Relaxed structures from a DFT study of these cases:
- an O vacancy near the interface of amorphous HfO2 on amorphous InGaZn4O7
- an O vacancy with added 2 H near the interface of amorphous HfO2 on amorphous InGaZn4O7

They can include metastable forms and reference structures, such as a clean host or a free molecule. Learned potentials proposed many of the starting structures, and made any amorphous part.

A periodic cell (Ga11H2Hf40In11O156Zn44, charge +3, net moment 1 μB), relaxed in HSE06:
264
Lattice="11 0 0 0 11 0 0 0 26.5684" pbc="T T T"
O 9.725 9.802 0.001
O 4.513 8.608 0.084
O 3.024 6.474 0.576
O 0.16 7.461 0.616
H 0.812 8.192 0.647
In 1.436 2.609 0.797
Zn 7.4 7.095 1.033
O 6.908 9.007 0.974
O 1.813 9.897 1.088
Zn 10.973 10.94 1.112
O 6.201 5.564 1.244
O 1.314 4.578 1.392
Zn 3.054 8.386 1.438
Zn 5.811 1.864 1.452
O 5.258 10.976 1.536
In 7.96 10.604 1.869
Zn 3.358 0.1 2.05
O 10.81 1.722 1.97
Zn 4.445 5.931 1.973
O 7.636 1.601 2.375
O 2.567 1.843 2.387
Zn 10.16 7.789 2.358
O 5.228 3.393 2.456
Zn 5.622 9.053 2.546
O 8.864 4.176 2.666
Zn 6.876 4.376 2.674
O 8.421 7.181 2.711
Ga 9.223 2.414 2.781
O 4.264 7.772 2.848
Zn 1.459 5.179 3.187
O 3.416 5.43 3.596
Zn 0.931 1.861 3.686
In 3.674 3.213 3.721
O 0.099 6.481 3.664
O 6.96 9.928 3.706
O 10.286 9.118 3.906
O 3.88 10.591 3.913
In 8.963 5.705 4.149
Zn 5.659 0.238 4.387
O 1.681 3.533 4.381
O 9.924 1.882 4.474
O 2.179 8.344 4.514
O 7.021 4.882 4.595
Ga 3.588 7.021 4.618
Zn 10.127 10.938 4.641
Zn 8.207 8.82 4.696
Ga 0.422 7.907 4.808
O 4.976 2.089 4.979
O 1.221 0.305 5.055
Ga 2.686 10.032 5.132
Zn 6.346 3.359 5.486
O 8.259 7.182 5.673
O 5.031 7.391 5.681
O 10.014 4.961 5.848
Zn 1.016 4.682 5.896
O 8.869 10.369 6.045
Zn 9.546 3.06 6.093
Zn 6.482 6.136 6.093
O 2.364 6.094 6.225
O 5.963 10.869 6.369
Ga 1.149 1.343 6.624
O 0.076 7.915 6.588
Zn 4.643 1.353 6.749
O 7.746 2.405 6.691
Zn 5.322 8.99 6.735
O 3.261 9.494 6.831
Ga 7.66 0.5 6.892
O 0.449 2.998 6.9
O 5.327 4.496 6.87
O 2.823 1.114 7.343
In 9.445 6.549 7.33
Zn 10.198 9.574 7.353
Zn 3.678 5.292 7.469
Zn 1.98 7.658 7.562
O 0.048 0.325 7.689
O 7.605 5.519 7.956
O 6.335 8.339 8.319
In 6.548 3.668 8.415
Ga 2.666 10.463 8.432
O 5.213 2.031 8.489
O 7.709 0.258 8.7
Zn 0.63 3.873 8.714
O 10.657 5.551 8.73
O 9.369 8.389 8.707
O 3.466 6.898 8.835
O 1.435 9.116 8.807
O 2.599 4.152 8.868
Zn 3.303 2.363 9.207
Ga 0.257 0.914 9.436
Zn 4.635 8.348 9.422
Zn 5.772 0.516 9.535
O 4.209 10.25 9.535
In 6.746 6.45 9.591
O 2.065 0.777 9.786
In 7.691 9.343 9.762
O 10.749 2.585 9.865
O 5.341 4.904 9.996
In 10.89 8.916 10.235
Zn 8.266 1.376 10.393
O 7.364 3.135 10.377
In 3.295 5.495 10.42
O 10.132 10.858 10.369
Ga 10.28 5.898 10.467
O 6.076 7.99 10.815
O 8.428 6.111 10.865
O 4.037 2.122 11.046
O 0.523 7.131 11.028
O 6.923 10.996 11.047
Zn 5.569 3.355 11.335
In 3.39 0.021 11.478
O 8.914 8.861 11.455
Zn 8.425 4.265 11.629
O 10.431 4.56 11.741
Zn 10.811 2.631 11.828
O 1.666 9.85 11.899
O 3.722 6.915 12.037
O 2.293 4.614 12.07
Zn 2.077 7.983 12.061
O 9.098 1.627 12.25
Zn 9.373 10.625 12.193
Zn 2.762 2.69 12.466
Zn 8.266 7.381 12.514
Ga 5.174 7.982 12.495
O 4.723 9.758 12.518
Zn 6.365 10.803 12.898
O 5.162 4.043 13.122
Zn 0.587 5.523 13.051
O 1.016 1.836 13.15
O 3.767 0.978 13.448
O 6.489 7.065 13.429
Zn 3.537 5.2 13.528
Zn 1.054 10.84 13.537
O 8.194 4.134 13.568
O 6.56 1.632 13.735
O 1.388 7.259 13.707
Ga 8.278 2.298 13.806
O 9.546 6.702 13.841
O 10.212 10.043 13.833
Zn 6.481 5.09 14.027
Zn 10.714 8.184 14.266
O 7.16 9.636 14.27
O 3.011 3.256 14.44
Zn 4.063 10.37 14.639
Hf 4.861 2.279 14.654
O 0.006 4.371 14.668
O 4.478 8.39 14.76
O 2.091 10.014 15.009
O 9.286 1.54 15.132
Hf 1.179 2.82 15.075
Hf 9.3 5.321 15.32
O 3.153 5.932 15.31
Hf 8.742 10.392 15.339
Hf 2.541 7.862 15.353
Hf 6.499 7.91 15.49
O 7.3 5.969 15.62
O 5.253 3.879 15.927
O 4.806 0.774 16.042
O 0.617 7.968 16.087
O 8.469 8.403 16.07
O 8.262 3.822 16.235
O 0.83 1.311 16.278
O 7.574 0.478 16.586
O 10.261 10.069 16.581
O 1.992 3.539 16.838
Hf 3.559 4.81 16.948
O 5.332 6.546 16.978
O 5.882 9.099 17.038
Hf 1.296 10.382 16.98
O 9.827 6.068 17.131
Hf 8.813 2.101 17.17
O 2.86 8.778 17.201
Hf 6.669 4.722 17.354
Hf 10.072 8.089 17.368
Hf 5.867 0.071 17.676
O 10.318 3.526 18.022
Hf 4.462 7.941 18.168
O 10.128 1.045 18.344
O 7.294 2.827 18.285
O 3.023 6.207 18.313
O 2.054 0.581 18.382
Hf 1.007 2.281 18.351
O 4.933 4.246 18.417
O 0.317 9.371 18.607
O 7.715 5.836 18.762
O 8.765 8.645 18.887
O 7.468 0.205 19.05
O 4.673 9.882 18.979
Hf 9.613 5.092 19.134
O 5.145 1.461 19.22
O 2.32 3.714 19.307
O 0.403 6.832 19.373
Hf 9.37 10.589 19.514
O 5.641 7.409 19.81
Hf 4.226 3.198 19.981
Hf 1.933 5.624 20.014
Hf 7.68 7.615 20.207
Hf 7.21 1.934 20.271
O 8.667 3.599 20.325
Hf 1.129 8.703 20.303
O 0.594 2.012 20.445
O 2.829 7.52 20.588
Hf 4.373 10.925 20.607
O 10.959 4.652 20.712
O 8.973 1.044 20.879
O 9.066 6.406 20.881
O 2.441 10.178 21.034
O 10.957 10.332 20.972
O 3.392 1.661 21.149
O 5.925 3.39 21.056
O 3.596 4.923 21.223
O 8.392 9.492 21.271
O 6.162 0.498 21.464
Hf 9.994 2.693 21.5
Hf 4.721 7.351 21.651
Hf 1.614 0.892 21.778
O 4.827 9.386 21.889
O 0.166 7.999 22.015
O 6.782 7.914 22.12
Hf 10.292 5.793 22.344
O 1.443 5.84 22.378
O 7.88 2.514 22.66
O 5.767 5.86 22.662
Hf 6.675 9.979 22.683
Hf 9.894 9.985 22.672
O 10.84 1.08 22.922
O 1.796 2.94 22.902
Hf 6.541 4.018 22.904
Hf 2.931 4.479 23.087
O 10.374 3.875 23.151
O 8.378 5.486 23.374
O 3.588 7.432 23.364
Hf 1.547 7.61 23.505
O 4.648 3.4 23.583
O 8.341 10.893 23.575
O 8.909 8.318 23.676
O 2.379 0.53 23.79
Hf 7.146 7.018 24.011
O 0.314 9.42 24.181
O 5.797 0.538 24.285
Hf 0.5 2.36 24.487
O 6.206 8.864 24.504
Hf 7.752 1.519 24.64
O 0.059 6.628 24.557
Hf 4.109 1.793 24.821
Zn 9.184 4.143 24.812
O 2.576 5.611 24.79
O 7.215 3.589 24.911
O 9.549 2.122 25.115
O 5.703 6.119 25.217
O 2.208 8.331 25.314
Hf 4.024 7.154 25.421
Hf 9.86 8.106 25.364
Hf 1.962 10.379 25.412
O 2.414 2.776 25.495
O 0.12 4.095 25.687
O 8.345 6.965 25.844
O 3.785 0.053 25.913
O 0.767 0.883 26.071
Hf 5.736 10.168 26.1
Zn 5.973 4.382 26.236
H 9.008 10.412 26.249
O 7.505 0.307 26.314
O 5.182 2.557 26.284
Hf 1.211 5.675 26.291

A periodic cell (Ga11H2Hf40In11O156Zn44, charge +2), relaxed in HSE06:
264
Lattice="11 0 0 0 11 0 0 0 26.5684" pbc="T T T"
O 4.508 8.639 0.047
Zn 10.095 0.654 0.211
O 3.102 6.411 0.57
O 10.991 7.139 0.589
In 1.503 2.668 0.81
O 6.868 9.087 0.964
Zn 7.365 7.183 1.101
O 6.252 5.593 1.244
O 2.077 9.906 1.238
Zn 5.726 2.031 1.449
O 1.404 4.604 1.423
Zn 3.102 8.248 1.392
O 5.293 0.098 1.542
H 1.225 9.892 1.683
H 9.568 10.684 1.681
In 7.778 10.797 1.794
O 10.717 1.957 1.85
Zn 4.431 5.73 1.976
Zn 3.434 0.173 2.116
Zn 10.217 7.624 2.277
O 7.55 1.805 2.387
O 2.551 1.868 2.441
O 5.074 3.587 2.455
Zn 5.63 9.103 2.55
O 8.835 4.306 2.705
Zn 6.848 4.411 2.705
Ga 9.2 2.543 2.756
O 8.407 7.327 2.813
O 4.355 7.737 2.811
Zn 1.421 5.191 3.231
Zn 0.839 1.898 3.604
O 3.359 5.483 3.677
O 0.071 6.477 3.724
O 7.002 10.018 3.662
In 3.606 3.247 3.81
O 10.331 9.138 3.863
O 3.941 10.546 3.933
In 8.908 5.756 4.22
Zn 5.689 0.264 4.418
O 9.896 1.876 4.42
O 1.609 3.539 4.411
Ga 3.684 7.131 4.506
O 2.201 8.354 4.532
Zn 8.255 8.756 4.493
O 6.956 4.915 4.625
Zn 10.143 10.931 4.648
Ga 0.422 7.938 4.812
O 1.241 0.332 5.032
O 4.954 2.111 4.985
Ga 2.699 10.058 5.145
Zn 6.319 3.382 5.532
O 8.214 7.229 5.699
O 5.01 7.428 5.708
Zn 0.929 4.68 5.945
O 9.934 4.953 5.89
O 8.875 10.406 6.037
Zn 9.512 3.037 6.086
Zn 6.444 6.163 6.148
O 2.206 6.033 6.424
O 5.967 10.89 6.376
Ga 1.147 1.352 6.61
O 0.021 7.939 6.579
O 7.723 2.411 6.691
Zn 4.63 1.343 6.765
Zn 5.31 9.021 6.78
O 3.304 9.604 6.837
Ga 7.662 0.506 6.904
O 0.384 2.972 6.914
O 5.289 4.508 6.912
Zn 10.143 9.579 7.348
O 2.808 1.182 7.377
In 9.404 6.578 7.352
Zn 3.623 5.271 7.511
O 0.098 0.28 7.683
Zn 1.85 7.533 7.68
O 7.563 5.544 7.985
O 6.31 8.354 8.359
Ga 2.643 10.461 8.44
O 5.212 2.029 8.498
In 6.516 3.683 8.457
O 7.701 0.257 8.71
Zn 0.61 3.89 8.719
O 10.66 5.591 8.731
O 9.364 8.399 8.737
O 1.452 9.075 8.826
O 2.57 4.134 8.94
O 3.469 6.883 8.9
Zn 3.286 2.346 9.217
Ga 0.234 0.92 9.416
Zn 4.605 8.356 9.474
Zn 5.736 0.528 9.579
In 6.712 6.468 9.635
O 4.176 10.255 9.573
O 2.031 0.758 9.803
O 10.675 2.582 9.812
In 7.686 9.351 9.79
O 5.342 4.891 10.051
In 10.918 8.945 10.276
Zn 8.262 1.358 10.399
O 7.355 3.121 10.396
O 10.111 10.872 10.365
In 3.297 5.494 10.476
Ga 10.269 5.928 10.47
O 8.418 6.121 10.873
O 6.048 8.002 10.862
O 4.055 2.083 11.043
O 0.513 7.14 11.057
O 6.9 10.992 11.059
Zn 5.565 3.326 11.376
O 8.922 8.877 11.478
In 3.331 10.989 11.516
Zn 8.424 4.264 11.618
O 10.423 4.556 11.707
Zn 10.777 2.624 11.771
O 1.603 9.822 11.932
O 2.295 4.601 12.101
O 3.707 6.907 12.091
Zn 2.053 7.967 12.144
Zn 9.424 10.627 12.226
O 9.082 1.605 12.267
Zn 2.756 2.672 12.422
Zn 8.286 7.397 12.532
Ga 5.156 7.962 12.57
O 4.704 9.75 12.576
Zn 6.37 10.789 12.913
O 1.021 1.839 13.004
Zn 0.576 5.45 13.059
O 5.149 4.016 13.17
O 6.532 7.047 13.424
O 3.729 0.959 13.46
O 8.187 4.111 13.551
Zn 3.496 5.131 13.622
Zn 1.051 10.879 13.684
O 6.54 1.621 13.757
Ga 8.265 2.277 13.824
O 1.391 7.14 13.762
O 9.547 6.678 13.858
O 10.207 10.001 13.877
Zn 6.493 5.099 13.966
Zn 10.742 8.141 14.286
O 7.151 9.614 14.287
O 2.975 3.22 14.421
O 10.951 4.285 14.638
Zn 4.081 10.289 14.602
Hf 4.822 2.243 14.675
O 4.512 8.237 14.732
O 2.184 9.781 14.912
Hf 1.154 2.714 14.994
O 9.284 1.534 15.157
Hf 9.286 5.272 15.307
O 3.114 5.79 15.444
Hf 2.575 7.743 15.393
Hf 8.731 10.351 15.363
Hf 6.504 7.86 15.517
O 7.273 5.912 15.602
O 0.951 0.915 15.689
O 4.785 0.704 16.027
O 5.139 3.79 16.035
O 0.634 8.001 16.12
O 8.466 8.36 16.09
O 8.214 3.791 16.232
O 7.543 0.476 16.567
O 10.215 10.029 16.647
O 1.88 3.316 16.824
Hf 1.291 10.273 16.861
O 5.401 6.562 17.02
O 5.874 9.097 17.035
Hf 3.43 4.64 17.091
O 9.828 6.031 17.098
Hf 8.759 2.09 17.18
O 2.888 8.728 17.196
Hf 6.624 4.73 17.357
Hf 10.079 8.038 17.407
Hf 5.846 0.058 17.667
O 10.291 3.516 18.04
O 1.948 0.623 18.169
Hf 4.474 7.917 18.185
O 10.156 1.05 18.29
O 7.265 2.837 18.305
O 3.026 6.192 18.349
Hf 0.941 2.28 18.486
O 4.923 4.262 18.491
O 0.341 9.339 18.617
O 7.728 5.835 18.757
O 8.78 8.642 18.91
O 7.493 0.224 19.025
O 4.658 9.883 18.977
O 5.129 1.465 19.226
O 2.352 3.757 19.231
Hf 9.621 5.101 19.152
O 0.352 6.755 19.305
Hf 9.389 10.594 19.504
O 5.662 7.424 19.834
Hf 4.233 3.21 20.055
Hf 1.908 5.626 20.074
Hf 7.696 7.616 20.233
Hf 7.228 1.953 20.26
O 8.668 3.609 20.344
Hf 1.124 8.719 20.321
O 0.61 1.998 20.496
O 2.816 7.515 20.628
Hf 4.378 10.945 20.6
O 8.996 1.078 20.845
O 10.957 4.637 20.756
O 9.041 6.379 20.913
O 2.441 10.198 20.981
O 10.948 10.334 20.978
O 5.951 3.396 21.086
O 3.357 1.653 21.158
O 3.587 4.88 21.256
O 8.413 9.513 21.277
O 6.175 0.532 21.453
Hf 9.988 2.724 21.551
Hf 4.748 7.371 21.67
Hf 1.598 0.845 21.869
O 0.135 7.882 21.932
O 4.855 9.411 21.865
O 6.824 7.942 22.155
O 1.482 5.832 22.344
Hf 10.302 5.858 22.39
O 5.779 5.881 22.642
O 7.92 2.558 22.694
Hf 6.698 10.008 22.658
Hf 9.912 9.975 22.707
O 1.731 2.991 22.829
Hf 6.542 4.061 22.926
O 10.803 1.136 22.96
Hf 2.914 4.47 23.148
O 10.337 3.889 23.232
O 8.395 5.558 23.445
O 3.653 7.552 23.385
Hf 1.613 7.638 23.464
O 4.669 3.41 23.58
O 0.807 9.586 23.629
O 8.336 10.927 23.551
O 9.054 8.373 23.758
O 2.355 0.712 23.852
Hf 7.218 7.119 24.085
O 5.771 0.625 24.288
Hf 0.536 2.482 24.472
O 0.059 6.674 24.458
O 6.241 8.961 24.491
Hf 7.736 1.531 24.62
O 2.544 5.737 24.734
Hf 4.043 1.808 24.836
Zn 9.181 4.226 24.891
O 7.27 3.607 24.95
O 5.729 6.17 25.2
O 9.571 1.956 25.31
O 2.429 3.043 25.369
Hf 4.022 7.173 25.407
O 2.124 8.313 25.37
Hf 1.742 10.361 25.373
Hf 9.996 8.061 25.537
O 0.033 4.152 25.722
O 3.7 0.062 25.897
O 8.294 7.136 25.925
O 10.664 9.862 26.027
O 0.928 1.117 26.093
Hf 5.668 10.234 26.067
Zn 5.988 4.439 26.22
O 7.383 0.447 26.327
O 5.084 2.674 26.305
Hf 1.191 5.718 26.338

A periodic cell (Ga11H2Hf40In11O156Zn44, charge +2), relaxed in HSE06:
264
Lattice="11 0 0 0 11 0 0 0 26.5684" pbc="T T T"
O 4.483 8.642 0.034
Zn 10.059 0.581 0.205
O 3.153 6.345 0.538
O 10.976 6.868 0.475
In 1.549 2.579 0.853
O 6.813 9.115 1.022
Zn 7.307 7.236 1.082
O 6.298 5.577 1.23
O 2.1 9.85 1.244
Zn 5.661 2.111 1.443
O 1.405 4.543 1.425
Zn 3.122 8.176 1.416
O 5.337 0.187 1.553
H 1.239 9.802 1.674
H 9.48 10.801 1.68
In 7.681 10.913 1.815
O 10.781 1.955 1.905
Zn 4.465 5.697 2.002
Zn 9.962 6.41 1.983
Zn 3.467 0.116 2.124
O 7.591 2.016 2.331
O 2.61 1.823 2.476
O 5.076 3.64 2.481
O 9.045 4.475 2.622
Ga 9.281 2.648 2.727
Zn 6.926 4.403 2.665
Zn 5.634 9.028 2.651
O 8.395 7.197 2.794
O 4.34 7.678 2.857
Zn 1.444 5.154 3.235
Zn 0.867 1.864 3.637
O 3.351 5.444 3.68
O 0.043 6.411 3.711
O 7.007 10.031 3.673
In 3.618 3.233 3.832
O 3.96 10.478 3.938
O 10.218 9.28 3.984
Zn 8.329 8.686 4.306
O 9.86 1.98 4.434
O 1.622 3.515 4.439
In 8.883 5.744 4.365
Zn 5.674 0.227 4.472
O 2.132 8.354 4.474
O 6.998 4.841 4.595
Ga 3.574 7.06 4.6
Zn 10.041 0.041 4.695
Ga 0.318 7.989 4.675
O 1.267 0.372 5.034
O 4.964 2.089 4.994
Ga 2.663 10.032 5.121
Zn 6.319 3.361 5.542
O 8.18 7.257 5.706
O 4.986 7.422 5.709
Zn 0.964 4.716 5.937
O 9.961 4.97 5.973
Zn 9.524 3.05 6.144
O 8.881 10.541 6.149
Zn 6.429 6.171 6.153
O 2.311 6.094 6.297
O 5.947 10.895 6.425
O 0.031 7.94 6.51
Ga 1.177 1.372 6.617
Zn 4.636 1.362 6.792
O 7.71 2.461 6.759
Zn 5.302 9.011 6.777
O 3.234 9.547 6.828
O 0.413 2.994 6.923
O 5.305 4.529 6.889
Ga 7.629 0.552 6.976
Zn 10.165 9.592 7.302
O 2.829 1.175 7.395
In 9.415 6.637 7.379
Zn 3.647 5.314 7.507
Zn 1.905 7.645 7.547
O 0.172 0.272 7.699
O 7.567 5.575 7.984
O 6.309 8.369 8.363
Ga 2.618 10.476 8.443
O 5.213 2.067 8.512
In 6.537 3.704 8.452
Zn 0.604 3.912 8.724
O 10.656 5.609 8.747
O 9.366 8.433 8.719
O 7.657 0.298 8.774
O 1.457 9.07 8.835
O 2.572 4.163 8.905
O 3.47 6.903 8.862
Zn 3.281 2.371 9.22
Ga 0.234 0.933 9.426
Zn 4.596 8.374 9.468
Zn 5.702 0.565 9.623
In 6.707 6.488 9.635
O 4.162 10.269 9.565
O 2.032 0.781 9.823
O 10.677 2.598 9.811
In 7.67 9.377 9.795
O 5.331 4.916 10.035
In 10.909 8.948 10.254
Zn 8.226 1.378 10.44
O 7.348 3.151 10.408
O 10.113 10.877 10.366
In 3.283 5.523 10.451
Ga 10.263 5.939 10.483
O 8.41 6.136 10.878
O 6.031 8.017 10.862
O 4.06 2.094 11.038
O 6.872 0.005 11.094
O 0.493 7.158 11.08
Zn 5.554 3.358 11.362
O 8.904 8.888 11.469
In 3.32 10.996 11.517
Zn 8.417 4.284 11.629
O 10.416 4.565 11.716
Zn 10.771 2.635 11.769
O 1.595 9.835 11.94
O 2.292 4.608 12.075
O 3.694 6.916 12.082
Zn 2.041 7.982 12.147
Zn 9.428 10.63 12.221
O 9.082 1.612 12.273
Zn 2.754 2.682 12.414
Zn 8.276 7.412 12.533
Ga 5.145 7.968 12.57
O 4.686 9.753 12.586
Zn 6.356 10.79 12.936
O 1.019 1.848 12.999
Zn 0.58 5.457 13.056
O 5.144 4.024 13.161
O 6.521 7.05 13.422
O 3.722 0.968 13.455
O 8.183 4.115 13.559
Zn 3.494 5.144 13.594
Zn 1.046 10.883 13.682
O 6.541 1.626 13.771
Ga 8.264 2.282 13.831
O 1.389 7.142 13.764
O 9.538 6.687 13.856
O 10.2 10.002 13.875
Zn 6.483 5.101 13.969
Zn 10.74 8.143 14.283
O 7.144 9.611 14.295
O 2.97 3.232 14.414
O 10.951 4.29 14.633
Zn 4.072 10.292 14.602
Hf 4.818 2.246 14.667
O 4.507 8.24 14.736
O 2.18 9.779 14.911
Hf 1.149 2.715 14.985
O 9.287 1.537 15.159
Hf 9.283 5.274 15.297
O 3.121 5.793 15.42
Hf 2.574 7.744 15.396
Hf 8.729 10.348 15.364
Hf 6.5 7.86 15.518
O 7.271 5.914 15.599
O 0.951 0.914 15.681
O 4.781 0.707 16.023
O 5.146 3.795 16.017
O 0.633 8.003 16.119
O 8.463 8.36 16.093
O 8.215 3.793 16.232
O 7.542 0.477 16.564
O 10.212 10.03 16.647
O 1.882 3.312 16.815
Hf 1.288 10.274 16.855
O 5.402 6.566 17.019
O 5.869 9.097 17.036
Hf 3.433 4.635 17.057
O 9.823 6.029 17.09
Hf 8.76 2.091 17.179
O 2.885 8.733 17.198
Hf 6.628 4.734 17.351
Hf 10.081 8.033 17.407
Hf 5.845 0.057 17.661
O 10.296 3.512 18.029
O 1.949 0.622 18.164
Hf 4.47 7.918 18.187
O 10.156 1.05 18.292
O 7.264 2.837 18.303
O 3.018 6.186 18.309
Hf 0.945 2.279 18.482
O 4.921 4.261 18.467
O 0.336 9.345 18.614
O 7.729 5.834 18.755
O 8.78 8.639 18.909
O 7.494 0.22 19.023
O 4.653 9.885 18.976
Hf 9.624 5.098 19.139
O 5.131 1.459 19.217
O 2.352 3.747 19.221
O 0.346 6.756 19.275
Hf 9.392 10.59 19.499
O 5.671 7.424 19.828
Hf 4.24 3.203 20.023
Hf 1.909 5.632 20.03
Hf 7.702 7.607 20.229
Hf 7.231 1.949 20.258
O 8.673 3.602 20.334
Hf 1.137 8.732 20.308
O 0.623 1.995 20.499
O 2.834 7.524 20.579
Hf 4.384 10.947 20.599
O 10.969 4.629 20.729
O 8.997 1.068 20.843
O 9.052 6.372 20.905
O 2.448 10.201 21
O 10.952 10.335 20.976
O 5.95 3.394 21.072
O 3.365 1.66 21.16
O 3.608 4.894 21.195
O 8.412 9.499 21.279
O 6.178 0.53 21.454
Hf 9.991 2.713 21.538
Hf 4.75 7.365 21.657
O 4.87 9.405 21.847
Hf 1.607 0.851 21.879
O 0.148 7.892 21.908
O 6.829 7.92 22.16
O 1.507 5.838 22.284
Hf 10.324 5.843 22.371
O 5.734 5.863 22.64
Hf 6.704 9.993 22.645
O 7.915 2.551 22.681
Hf 9.919 9.963 22.705
O 1.757 2.979 22.867
Hf 6.541 4.06 22.914
O 10.805 1.127 22.953
Hf 2.948 4.472 23.067
O 10.342 3.878 23.206
O 8.38 5.55 23.429
Hf 1.618 7.636 23.438
O 3.656 7.596 23.373
O 8.334 10.913 23.543
O 4.665 3.397 23.571
O 0.794 9.572 23.656
O 9.078 8.357 23.775
O 2.337 0.706 23.885
Hf 7.247 7.132 24.097
O 5.745 0.635 24.303
O 0.079 6.621 24.374
Hf 0.53 2.439 24.492
O 6.255 8.972 24.496
Hf 7.727 1.519 24.608
O 2.605 5.702 24.664
Hf 4.026 1.816 24.842
Zn 9.171 4.218 24.845
O 7.271 3.596 24.937
O 5.757 6.196 25.204
O 9.566 1.898 25.304
Hf 4.03 7.17 25.39
O 2.093 8.257 25.371
Hf 1.745 10.322 25.412
O 2.393 3.033 25.457
Hf 10.058 7.998 25.535
O 10.989 4.098 25.693
O 3.693 0.079 25.936
O 8.317 7.146 25.944
O 0.898 1.064 26.113
O 10.704 9.78 26.09
Hf 5.656 10.238 26.077
Zn 5.997 4.458 26.197
O 7.373 0.439 26.313
O 5.056 2.723 26.29
Hf 1.274 5.554 26.264
